Relaxed structures: P42/mnm CrO2(100) on Fm-3m Al(111)

5 cells of CrO2(100) on 10 of Al(111), with [01-2] along [2-31]; the film is strained by +5.0% and +1.6% in the plane and −3.6% along its normal. The learned potential PET-MAD placed the film on the substrate, for up to three pairs of terminations. DFT then relaxed up to 6 Å on each side of the interface, with the rest of the substrate held and the rest of the film rigid, and the same atoms of each slab alone.

The interface (60 Al, 30 Cr and 60 O atoms), relaxed in r2SCAN+rVV10:
150
Lattice="-1.4063 7.3076 0 -8.4381 -4.8717 0 0 0 40.32" pbc="T T F"
Al -8.44 -1.633 7.458
Al -5.627 -1.633 7.458
Al -7.034 0.803 7.458
Al -4.221 0.803 7.458
Al -1.408 0.803 7.458
Al -8.44 3.239 7.458
Al -5.627 3.239 7.458
Al -2.814 3.239 7.458
Al -4.221 5.675 7.458
Al -1.408 5.675 7.458
Al -8.437 -3.252 9.777
Al -7.03 -0.816 9.777
Al -4.217 -0.816 9.777
Al -8.437 1.62 9.777
Al -5.624 1.62 9.777
Al -2.811 1.62 9.777
Al -7.03 4.056 9.777
Al -4.217 4.056 9.777
Al -1.405 4.056 9.777
Al -2.811 6.492 9.777
Al -7.032 -2.436 12.073
Al -4.219 -2.436 12.073
Al -8.438 0 12.073
Al -5.625 0 12.073
Al -2.813 0 12.073
Al 0 0 12.073
Al -7.032 2.436 12.073
Al -4.219 2.436 12.073
Al -1.406 2.436 12.073
Al -2.813 4.872 12.073
Al -7.032 -4.06 14.37
Al -8.438 -1.624 14.37
Al -5.625 -1.624 14.37
Al -2.813 -1.624 14.37
Al -7.032 0.812 14.37
Al -4.219 0.812 14.37
Al -1.406 0.812 14.37
Al -5.625 3.248 14.37
Al -2.813 3.248 14.37
Al -1.406 5.684 14.37
Al -7.037 -0.813 16.649
Al -7.071 3.992 16.628
Al -8.469 -3.325 16.68
Al -8.466 1.576 16.733
Al -5.643 1.623 16.727
Al -1.453 4.038 16.683
Al -4.198 -0.857 16.757
Al -2.818 1.601 16.797
Al -4.24 4.066 16.822
Al -2.828 6.476 16.755
Al -7.027 -2.429 18.781
Al -8.338 -0.029 18.893
Al -5.894 4.643 18.925
Al -0.046 -0.018 19.019
Al -5.47 0.103 18.966
Al -4.328 2.434 19.03
Al -1.244 2.448 18.963
Al -2.677 4.799 19.24
O -1.341 0.994 20.044
O -6.906 0.493 20.059
Al -2.931 -0.493 20.258
O -3.271 3.337 20.276
O -4.057 -1.902 20.515
O -8.82 2.107 20.452
Al -7.068 2.216 20.927
Cr -4.992 3.73 21.497
Cr -5.933 -1.743 21.557
Cr -8.402 0.051 21.636
Cr -0.582 -0.27 21.677
Cr -2.939 1.791 21.673
O -6.906 3.752 21.948
O -2.507 -0.071 22.018
O -7.698 -1.537 22.147
O -4.694 1.976 22.134
O -1.622 5.335 22.267
O -7.284 1.315 22.502
O -5.021 -0.651 22.667
O -1.834 2.781 22.68
O -8.093 -4.039 22.766
O -4.144 4.71 22.779
Cr -8.65 -2.465 23.707
Cr -3.351 -1.023 23.699
Cr -5.565 0.945 23.669
Cr -7.844 2.897 23.739
Cr -2.487 4.361 23.731
O -3.837 0.655 24.419
O -6.111 2.6 24.431
O -6.905 -2.757 24.463
O -9.177 -0.811 24.47
O -3.015 6.03 24.469
O -4.283 -2.038 24.9
O -6.539 -0.094 24.868
O -1.185 1.375 24.9
O -8.777 1.844 24.886
O -3.433 3.301 24.904
Cr -5.983 -1.706 25.779
Cr -0.652 -0.253 25.781
Cr -8.233 0.225 25.781
Cr -2.89 1.696 25.779
Cr -5.147 3.636 25.778
O -7.712 -1.411 26.591
O -2.368 0.05 26.591
O -4.618 1.999 26.591
O -6.868 3.948 26.591
O -1.524 5.409 26.591
O -8.134 -4.091 27.038
O -5.04 -0.68 27.038
O -7.29 1.268 27.038
O -1.946 2.73 27.038
O -4.196 4.678 27.038
Cr -8.649 -2.443 27.876
Cr -3.304 -0.982 27.876
Cr -5.554 0.967 27.876
Cr -7.805 2.916 27.876
Cr -2.461 4.377 27.876
O -6.913 -2.745 28.714
O -9.163 -0.796 28.714
O -3.819 0.666 28.714
O -6.069 2.614 28.714
O -2.975 6.025 28.714
O -4.241 -2.014 29.16
O -6.491 -0.065 29.16
O -1.147 1.396 29.16
O -8.741 1.884 29.16
O -3.397 3.345 29.16
Cr -5.976 -1.713 29.998
Cr -0.632 -0.251 29.998
Cr -8.227 0.236 29.998
Cr -2.882 1.698 29.998
Cr -5.133 3.646 29.998
O -7.712 -1.411 30.836
O -2.368 0.05 30.836
O -4.618 1.999 30.836
O -6.868 3.948 30.836
O -1.524 5.409 30.836
O -8.134 -4.091 31.283
O -5.04 -0.68 31.283
O -7.29 1.268 31.283
O -1.946 2.73 31.283
O -4.196 4.678 31.283
Cr -8.649 -2.443 32.121
Cr -3.304 -0.982 32.121
Cr -5.554 0.967 32.121
Cr -7.805 2.916 32.121
Cr -2.461 4.377 32.121
O -6.913 -2.745 32.959
O -9.163 -0.796 32.959
O -3.819 0.666 32.959
O -6.069 2.614 32.959
O -2.975 6.025 32.959

The strained slab of P42/mnm CrO2(100) alone (30 Cr and 60 O atoms), relaxed in r2SCAN+rVV10:
90
Lattice="-1.4063 7.3076 0 -8.4381 -4.8717 0 0 0 25.6" pbc="T T F"
O -4.337 -1.824 6.616
O -6.587 0.126 6.616
O -1.243 1.588 6.617
O -8.836 2.073 6.616
O -3.492 3.535 6.617
Cr -5.781 -1.188 7.555
Cr -0.437 0.273 7.556
Cr -8.03 0.762 7.554
Cr -2.686 2.223 7.555
Cr -4.937 4.171 7.556
O -5.414 -2.945 8.31
O -7.665 -0.996 8.309
O -2.32 0.465 8.31
O -4.57 2.414 8.309
O -1.476 5.824 8.31
O -8.005 -3.62 8.743
O -4.911 -0.21 8.743
O -7.161 1.739 8.743
O -1.817 3.2 8.743
O -4.067 5.149 8.743
Cr -8.54 -1.967 9.653
Cr -3.196 -0.506 9.653
Cr -5.446 1.443 9.653
Cr -7.696 3.392 9.653
Cr -2.352 4.854 9.653
O -6.842 -2.308 10.477
O -1.498 -0.846 10.476
O -9.092 -0.359 10.477
O -3.748 1.102 10.477
O -5.998 3.051 10.477
O -4.162 -1.579 10.881
O -6.412 0.37 10.881
O -1.068 1.831 10.881
O -8.662 2.318 10.881
O -3.318 3.78 10.881
Cr -5.865 -1.242 11.755
Cr -0.521 0.219 11.755
Cr -8.115 0.706 11.755
Cr -2.771 2.168 11.755
Cr -5.021 4.116 11.755
O -5.336 -2.885 12.577
O -7.587 -0.936 12.577
O -2.243 0.525 12.577
O -4.493 2.474 12.577
O -1.399 5.884 12.577
O -8.008 -3.616 13.023
O -4.915 -0.206 13.023
O -7.165 1.743 13.023
O -1.821 3.205 13.023
O -4.071 5.153 13.023
Cr -8.523 -1.968 13.861
Cr -3.179 -0.507 13.861
Cr -5.429 1.442 13.861
Cr -7.679 3.39 13.861
Cr -2.335 4.852 13.861
O -6.787 -2.27 14.699
O -1.443 -0.808 14.699
O -9.037 -0.321 14.699
O -3.693 1.14 14.699
O -5.943 3.089 14.699
O -4.115 -1.539 15.146
O -6.365 0.41 15.146
O -1.021 1.871 15.146
O -8.615 2.358 15.146
O -3.271 3.82 15.146
Cr -5.851 -1.238 15.984
Cr -0.507 0.224 15.984
Cr -8.101 0.711 15.984
Cr -2.757 2.172 15.984
Cr -5.007 4.121 15.984
O -5.336 -2.885 16.822
O -7.587 -0.936 16.822
O -2.243 0.525 16.822
O -4.493 2.474 16.822
O -1.399 5.884 16.822
O -8.008 -3.616 17.269
O -4.915 -0.206 17.269
O -7.165 1.743 17.269
O -1.821 3.205 17.269
O -4.071 5.153 17.269
Cr -8.523 -1.968 18.107
Cr -3.179 -0.507 18.107
Cr -5.429 1.442 18.107
Cr -7.679 3.39 18.107
Cr -2.335 4.852 18.107
O -6.787 -2.27 18.945
O -1.443 -0.808 18.945
O -9.037 -0.321 18.945
O -3.693 1.14 18.945
O -5.943 3.089 18.945
